Relaxed structures from a DFT study of the Si-terminated fluorite CoSi2(111) / 3 atomic planes of Ta-terminated rock-salt TaN(111) / Si-terminated fluorite CoSi2(111) junction

They can include metastable forms and reference structures, such as a clean host or a free molecule. Learned potentials proposed many of the starting structures, and made any amorphous part.

One of the parted halves (36 Co and 72 Si atoms), relaxed in r2SCAN with the first 54 atoms held:
108
Lattice="11.2537 0 0 -5.6269 9.746 0 0 0 42" pbc="T T F"
Si 0.001 0.017 29.713
Si 3.752 0.017 29.713
Si 7.504 0.017 29.713
Si -1.874 3.266 29.713
Si 1.877 3.266 29.713
Si 5.628 3.266 29.713
Si -3.75 6.514 29.713
Si 0.001 6.514 29.713
Si 3.752 6.514 29.713
Co 0.001 2.183 30.485
Co 3.752 2.183 30.485
Co 7.504 2.183 30.485
Co -1.874 5.431 30.485
Co 1.877 5.431 30.485
Co 5.628 5.431 30.485
Co -3.75 8.68 30.485
Co 0.001 8.68 30.485
Co 3.752 8.68 30.485
Si 1.877 1.1 31.256
Si 5.628 1.1 31.256
Si 9.379 1.1 31.256
Si 0.001 4.348 31.256
Si 3.752 4.348 31.256
Si 7.504 4.348 31.256
Si -1.874 7.597 31.256
Si 1.877 7.597 31.256
Si 5.628 7.597 31.256
Si 0.001 2.183 32.787
Si 3.752 2.183 32.787
Si 7.504 2.183 32.787
Si -1.874 5.431 32.787
Si 1.877 5.431 32.787
Si 5.628 5.431 32.787
Si -3.75 8.68 32.787
Si 0.001 8.68 32.787
Si 3.752 8.68 32.787
Co 1.877 1.1 33.558
Co 5.628 1.1 33.558
Co 9.379 1.1 33.558
Co 0.001 4.348 33.558
Co 3.752 4.348 33.558
Co 7.504 4.348 33.558
Co -1.874 7.597 33.558
Co 1.877 7.597 33.558
Co 5.628 7.597 33.558
Si 0.001 0.017 34.33
Si 3.752 0.017 34.33
Si 7.504 0.017 34.33
Si -1.874 3.266 34.33
Si 1.877 3.266 34.33
Si 5.628 3.266 34.33
Si -3.75 6.514 34.33
Si 0.001 6.514 34.33
Si 3.752 6.514 34.33
Si 0.014 2.194 23.695
Si 3.766 2.192 23.697
Si 7.516 2.194 23.697
Si -1.862 5.442 23.696
Si 1.89 5.442 23.696
Si 5.64 5.442 23.696
Si -3.738 8.69 23.695
Si 0.015 8.691 23.696
Si 3.765 8.692 23.697
Co 1.89 1.109 24.354
Co 5.641 1.11 24.355
Co 9.392 1.112 24.355
Co 0.015 4.36 24.354
Co 3.765 4.358 24.354
Co 7.516 4.359 24.355
Co -1.862 7.608 24.354
Co 1.89 7.608 24.354
Co 5.64 7.607 24.355
Si 0.013 0.027 25.116
Si 3.765 0.026 25.116
Si 7.517 0.027 25.116
Si -1.861 3.277 25.116
Si 1.889 3.275 25.116
Si 5.641 3.275 25.116
Si -3.738 6.525 25.116
Si 0.014 6.524 25.116
Si 3.765 6.523 25.116
Si 1.889 1.108 26.641
Si 5.64 1.108 26.642
Si 9.391 1.109 26.642
Si 0.013 4.357 26.641
Si 3.764 4.357 26.641
Si 7.515 4.357 26.641
Si -1.863 7.606 26.641
Si 1.889 7.606 26.641
Si 5.639 7.606 26.642
Co 0.014 0.027 27.419
Co 3.765 0.027 27.419
Co 7.517 0.027 27.419
Co -1.861 3.276 27.419
Co 1.89 3.275 27.419
Co 5.641 3.276 27.419
Co -3.737 6.524 27.419
Co 0.014 6.524 27.419
Co 3.765 6.524 27.419
Si 0.014 2.193 28.172
Si 3.765 2.192 28.171
Si 7.517 2.193 28.172
Si -1.861 5.442 28.172
Si 1.89 5.441 28.171
Si 5.641 5.441 28.172
Si -3.737 8.69 28.172
Si 0.014 8.69 28.172
Si 3.766 8.69 28.171
